Relaxed surfaces of AlPO4 (P-1)

Miller indices refer to the conventional cell with roughly a = 5.3 Å, b = 5.3 Å, c = 7.0 Å, alpha = 77.3°, beta = 97.8°, gamma = 120.3°. A slab's termination, or an adsorbate's site, needn't be the most stable one. Unless it was free, the lattice is the bulk crystal's, which may come from another functional.

A (001) slab (4 Al, 16 O and 4 P atoms), relaxed in r2SCAN+rVV10:
24
Lattice="5.2947 0 0 -2.6227 4.5729 0 0 0 25.1566" pbc="T T F"
O 5.101 0.121 6.93
O 0.015 4.351 6.936
O 1.541 2.393 6.969
Al 1.319 0.756 7.494
P 1.345 3.822 7.464
O 1.346 3.851 8.992
O 1.305 0.716 9.227
Al 1.329 3.833 10.731
P 1.307 0.763 10.751
O 1.057 2.191 11.219
O 2.654 0.28 11.281
O -2.424 4.427 11.291
O 0.665 1.152 13.938
O -0.932 3.063 13.875
O 1.524 3.49 13.866
P 0.415 2.58 14.406
Al -2.229 4.083 14.425
O 0.417 2.627 15.93
O -2.246 4.065 16.165
Al 0.403 2.588 17.663
P -2.245 4.095 17.692
O 0.181 0.951 18.187
O 1.916 3.223 18.226
O -0.916 3.566 18.22

A (001) slab (6 Al, 24 O and 6 P atoms), relaxed in r2SCAN+rVV10 with the first 12 atoms held:
36
Lattice="5.2947 0 0 -2.6227 4.5729 0 0 0 32.0083" pbc="T T F"
O -0.934 3.054 13.828
O 1.515 3.497 13.812
O 0.677 1.159 13.944
P 0.413 2.594 14.378
Al -2.233 4.077 14.372
O 0.412 2.685 15.898
O -2.262 4.002 16.11
Al 0.382 2.61 17.636
P -2.263 4.093 17.63
O 0.095 0.955 18.064
O 1.93 3.19 18.197
O -0.916 3.633 18.181
O 5.087 0.132 6.929
O 0.003 4.359 6.937
O 1.531 2.403 6.975
Al 1.307 0.764 7.493
P 1.333 3.833 7.467
O 1.336 3.866 8.994
O 1.289 0.715 9.226
P 1.293 0.771 10.749
Al 1.317 3.844 10.735
O 1.033 2.2 11.209
O 2.644 0.298 11.279
O -2.433 4.431 11.297
O 3.423 1.816 20.729
O 0.582 2.256 20.712
O 2.411 4.487 20.799
P -0.521 1.343 21.259
Al 2.128 2.843 21.273
O -0.516 1.4 22.782
O 2.109 2.821 23.014
Al -0.534 1.35 24.516
P 2.111 2.854 24.542
O 1.913 4.284 25.033
O 0.98 1.982 25.08
O 3.441 2.328 25.072
